Relaxed structures: Pm-3m LaSn3(100) on R-3m AgInO2(01-12)

2 cells of LaSn3(100) on 2 of AgInO2(01-12), with [01-1] along [2-1-10]; the film is strained by −2.7% and −3.1% in the plane and +3.4% along its normal. The learned potential PET-MAD placed the film on the substrate, for up to three pairs of terminations. DFT then relaxed up to 6 Å on each side of the interface, with the rest of the substrate held and the rest of the film rigid, and the same atoms of each slab alone.

The interface (18 Ag, 18 In, 6 La, 36 O and 18 Sn atoms), relaxed in r2SCAN+rVV10:
96
Lattice="6.5509 0 0 0 6.5816 0 0 0 51.2" pbc="T T F"
O 3.275 2.051 6.692
O 6.55 2.051 6.692
In 1.637 3.17 7.331
In 4.913 3.17 7.331
Ag 0.001 0.081 7.384
Ag 3.276 0.081 7.384
O 0 4.594 7.794
O 3.275 4.594 7.794
O 1.638 2.88 9.463
O 4.913 2.88 9.463
Ag 1.64 0.893 10.05
Ag 4.916 0.893 10.05
In 0 4.196 9.965
In 3.276 4.196 9.965
O 1.638 5.473 10.581
O 4.913 5.473 10.581
O 0 3.678 12.094
O 3.276 3.678 12.094
Ag 0 1.691 12.69
Ag 3.276 1.691 12.69
In 1.638 4.982 12.69
In 4.913 4.982 12.69
O 0 6.286 13.286
O 3.276 6.286 13.286
O 1.638 4.493 14.811
O 4.913 4.493 14.811
Ag 1.638 2.506 15.407
Ag 4.913 2.506 15.407
In 0 5.797 15.407
In 3.276 5.797 15.407
O 1.638 0.519 16.003
O 4.913 0.519 16.003
O 0 5.309 17.528
O 3.276 5.309 17.528
In 1.638 0.031 18.124
In 4.913 0.031 18.124
Ag 0 3.321 18.124
Ag 3.276 3.321 18.124
O 0 1.334 18.72
O 3.276 1.334 18.72
O 1.638 6.123 20.245
O 4.913 6.123 20.245
In 0 0.846 20.841
In 3.276 0.846 20.841
Ag 1.638 4.136 20.841
Ag 4.913 4.136 20.841
O 1.638 2.15 21.437
O 4.913 2.15 21.437
O 0 0.357 22.962
O 3.276 0.357 22.962
In 1.638 1.661 23.558
In 4.913 1.661 23.558
Ag 0 4.952 23.558
Ag 3.276 4.952 23.558
O 0 2.964 24.154
O 3.276 2.964 24.154
O 1.62 1.152 25.669
O 4.934 1.16 25.667
In 0.005 2.505 26.247
Ag 1.648 5.723 26.232
Ag 4.894 5.733 26.216
In 3.276 2.41 26.279
O 1.674 3.754 26.945
O 4.885 3.767 26.919
O 6.539 1.938 28.338
O 3.288 1.825 28.367
Ag 6.505 6.431 28.596
In 1.649 3.119 29.02
In 4.91 3.182 28.991
O 0.017 4.543 29.555
Ag 3.915 0.274 29.889
O 3.288 3.93 30.159
Sn 6.523 2.015 31.723
La 6.533 5.338 31.707
La 3.249 2.564 32.066
Sn 3.242 5.85 32.369
Sn 1.497 0.793 34.409
Sn 4.924 0.78 34.411
Sn 1.496 3.996 34.471
Sn 4.88 4.078 34.47
La 3.215 2.438 36.921
Sn 6.491 2.438 36.921
Sn 3.215 5.729 36.921
La 6.491 5.729 36.921
Sn 1.577 0.793 39.392
Sn 4.853 0.793 39.392
Sn 1.577 4.084 39.392
Sn 4.853 4.084 39.392
La 3.213 2.443 41.722
La 6.488 5.734 41.722
Sn 6.491 2.447 42.422
Sn 3.216 5.738 42.422
Sn 1.584 0.809 44.559
Sn 4.856 0.805 44.558
Sn 1.58 4.096 44.558
Sn 4.859 4.1 44.559

The strained slab of Pm-3m LaSn3(100) alone (6 La and 18 Sn atoms), relaxed in r2SCAN+rVV10:
24
Lattice="6.5509 0 0 0 6.5816 0 0 0 25.6" pbc="T T F"
Sn 0.004 2.543 6.391
Sn 3.28 5.834 6.391
La 3.28 2.543 6.611
La 0.004 5.834 6.611
Sn 1.644 0.9 8.915
Sn 4.923 0.901 8.915
Sn 1.647 4.192 8.915
Sn 4.92 4.191 8.915
Sn 0.008 2.544 11.355
La 3.284 2.544 11.355
La 0.008 5.835 11.355
Sn 3.284 5.835 11.355
Sn 1.646 0.899 13.827
Sn 4.921 0.899 13.827
Sn 1.646 4.189 13.827
Sn 4.921 4.189 13.827
La 3.282 2.549 16.156
La 0.006 5.84 16.156
Sn 0.009 2.553 16.856
Sn 3.284 5.843 16.856
Sn 1.653 0.915 18.993
Sn 4.924 0.911 18.992
Sn 1.649 4.202 18.992
Sn 4.928 4.205 18.993

The interface (18 Ag, 18 In, 6 La, 36 O and 18 Sn atoms), relaxed in r2SCAN+rVV10:
96
Lattice="6.5509 0 0 0 6.5816 0 0 0 50.4" pbc="T T F"
O 3.275 2.051 6.66
O 6.55 2.051 6.66
In 1.637 3.17 7.299
In 4.913 3.17 7.299
Ag 0.001 0.081 7.352
Ag 3.276 0.081 7.352
O 0 4.594 7.761
O 3.275 4.594 7.761
O 1.638 2.88 9.431
O 4.913 2.88 9.431
In 0 4.196 9.933
In 3.276 4.196 9.933
Ag 1.64 0.893 10.018
Ag 4.916 0.893 10.018
O 1.638 5.473 10.549
O 4.913 5.473 10.549
O 0 3.678 12.062
O 3.276 3.678 12.062
Ag 0 1.691 12.658
Ag 3.276 1.691 12.658
In 1.638 4.982 12.658
In 4.913 4.982 12.658
O 0 6.286 13.254
O 3.276 6.286 13.254
O 1.638 4.493 14.779
O 4.913 4.493 14.779
Ag 1.638 2.506 15.375
Ag 4.913 2.506 15.375
In 0 5.797 15.375
In 3.276 5.797 15.375
O 1.638 0.519 15.971
O 4.913 0.519 15.971
O 0 5.309 17.496
O 3.276 5.309 17.496
In 1.638 0.031 18.092
In 4.913 0.031 18.092
Ag 0 3.321 18.092
Ag 3.276 3.321 18.092
O 0 1.334 18.688
O 3.276 1.334 18.688
O 1.638 6.123 20.213
O 4.913 6.123 20.213
In 0 0.846 20.809
In 3.276 0.846 20.809
Ag 1.638 4.136 20.809
Ag 4.913 4.136 20.809
O 1.638 2.15 21.405
O 4.913 2.15 21.405
O 0 0.357 22.93
O 3.276 0.357 22.93
In 1.638 1.661 23.526
In 4.913 1.661 23.526
Ag 0 4.952 23.526
Ag 3.276 4.952 23.526
O 0 2.964 24.122
O 3.276 2.964 24.122
O 4.913 1.141 25.632
O 1.639 1.157 25.629
In 3.285 2.475 26.221
In 6.545 2.461 26.229
Ag 1.626 5.736 26.217
Ag 4.931 5.718 26.257
O 1.636 3.755 26.887
O 4.924 3.734 26.95
O 0.013 1.841 28.302
O 3.249 1.855 28.278
Ag 0.027 6.349 28.748
Ag 3.257 6.369 28.664
In 1.653 3.102 28.963
In 4.923 3.033 29.066
O 3.301 4.432 29.587
O 0.046 4.38 29.672
Sn 0.91 1.278 31.606
Sn 4.09 1.666 31.623
Sn 3.408 5.156 31.611
Sn 0.425 4.861 31.716
La 5.378 6.393 34.142
Sn 5.437 3.089 34.18
La 2.172 3.208 34.167
Sn 2.096 6.512 34.368
Sn 0.506 1.516 36.613
Sn 3.781 1.516 36.613
Sn 0.506 4.807 36.613
Sn 3.781 4.807 36.613
La 2.144 3.161 39.085
Sn 5.419 3.161 39.085
Sn 2.144 6.452 39.085
La 5.419 6.452 39.085
Sn 0.503 1.521 41.479
Sn 3.785 1.525 41.478
Sn 0.51 4.816 41.478
Sn 3.779 4.811 41.479
La 2.128 3.159 43.819
Sn 5.403 3.158 43.822
Sn 2.127 6.448 43.822
La 5.403 6.45 43.819

The strained slab of Pm-3m LaSn3(100) alone (6 La and 18 Sn atoms), relaxed in r2SCAN+rVV10:
24
Lattice="6.5509 0 0 0 6.5816 0 0 0 25.6" pbc="T T F"
Sn 0.532 1.544 6.609
Sn 3.806 1.544 6.609
Sn 0.531 4.835 6.609
Sn 3.807 4.835 6.609
Sn 5.442 3.185 8.819
Sn 2.166 6.476 8.819
La 2.167 3.184 9.454
La 5.442 6.475 9.454
Sn 0.529 1.537 11.775
Sn 3.805 1.537 11.775
Sn 0.529 4.828 11.775
Sn 3.805 4.828 11.775
La 2.167 3.182 14.247
Sn 5.442 3.182 14.247
Sn 2.167 6.473 14.247
La 5.442 6.473 14.247
Sn 0.526 1.541 16.641
Sn 3.809 1.546 16.64
Sn 0.533 4.837 16.64
Sn 3.802 4.832 16.641
La 2.151 3.18 18.98
Sn 5.426 3.178 18.983
Sn 2.151 6.469 18.983
La 5.426 6.471 18.98
